Relaxed point defects in KBa7Se3Bi3 (R3)

Each is one defect in a periodic cell, named by the atoms that it adds and removes. Nearby atoms may have rearranged, and its site needn't be the most stable one. Unless it was free, the lattice is the bulk crystal's, which may come from another functional.

One Se vacancy (Ba35Bi15K5Se14), relaxed in r2SCAN:
69
Lattice="-14.5246 0 0 7.2623 12.5787 0 -14.5246 -8.3858 -15.0365" pbc="T T T"
Se -13.609 -2.656 -14.24
Se -17.293 0.563 -14.215
Se -12.657 2.12 -14.226
Ba -19.187 -6.901 -13.885
Ba -25.468 -5.115 -13.853
Ba -20.74 -0.556 -13.865
K -7.229 4.19 -13.842
Bi -22.706 -6.878 -12.853
Bi -23.658 -2.059 -12.854
Bi -18.993 -3.643 -12.844
Ba -9.813 1.601 -12.56
Ba -15.413 -4.838 -12.54
Ba -18.298 3.258 -12.512
Ba -14.519 0.007 -12.33
Se -12.633 -6.238 -11.193
Se -20.882 1.499 -11.218
Ba -18.204 -0.916 -10.851
K -21.788 -4.195 -10.804
Ba -11.871 -2.703 -10.839
Ba -13.547 3.636 -10.832
Bi -15.427 -2.665 -9.845
Bi -11.727 0.589 -9.848
Bi -16.426 2.123 -9.825
Ba -18.317 -5.103 -9.496
Ba -8.191 -0.691 -9.509
Ba -17.082 5.843 -9.499
Ba -7.213 4.157 -9.294
Se -10.032 -3.626 -8.2
Se -19.918 -2.079 -8.203
Se -13.643 5.713 -8.18
Ba -6.234 7.834 -7.867
K -14.514 0.011 -7.787
Ba -4.622 1.457 -7.811
Ba -10.963 3.255 -7.778
Bi -9.138 6.304 -6.862
Bi -8.168 1.5 -6.824
Bi -4.486 4.749 -6.83
Ba -17.078 -2.549 -6.509
Ba -11.032 -0.947 -6.499
Ba -15.466 3.501 -6.489
Ba -0.008 8.39 -6.306
Se -13.626 -2.684 -5.208
Se -17.3 0.553 -5.181
Se -12.675 2.112 -5.17
Ba -6.227 -0.552 -4.824
K -7.267 4.192 -4.775
Ba -11.891 5.679 -4.844
Ba -3.683 7.461 -4.836
Bi -9.136 -2.069 -3.824
Bi -0.913 5.708 -3.821
Bi -11.738 8.946 -3.833
Ba -9.82 1.638 -3.495
Ba -3.774 3.252 -3.488
Ba -8.189 7.681 -3.513
Ba -14.528 -0.009 -3.3
Se -6.364 1.513 -2.183
Se -10.023 4.755 -2.206
Se -5.394 6.309 -2.187
Ba -3.669 -0.928 -1.824
Ba -13.489 3.644 -1.842
K 0.009 8.387 -1.767
Ba -4.618 9.859 -1.826
Bi -11.732 0.561 -0.824
Bi -1.873 2.129 -0.814
Bi -8.159 9.88 -0.834
Ba -2.56 5.834 -0.495
Ba 3.501 7.44 -0.51
Ba -0.938 11.876 -0.489
Ba -7.272 4.194 -0.302
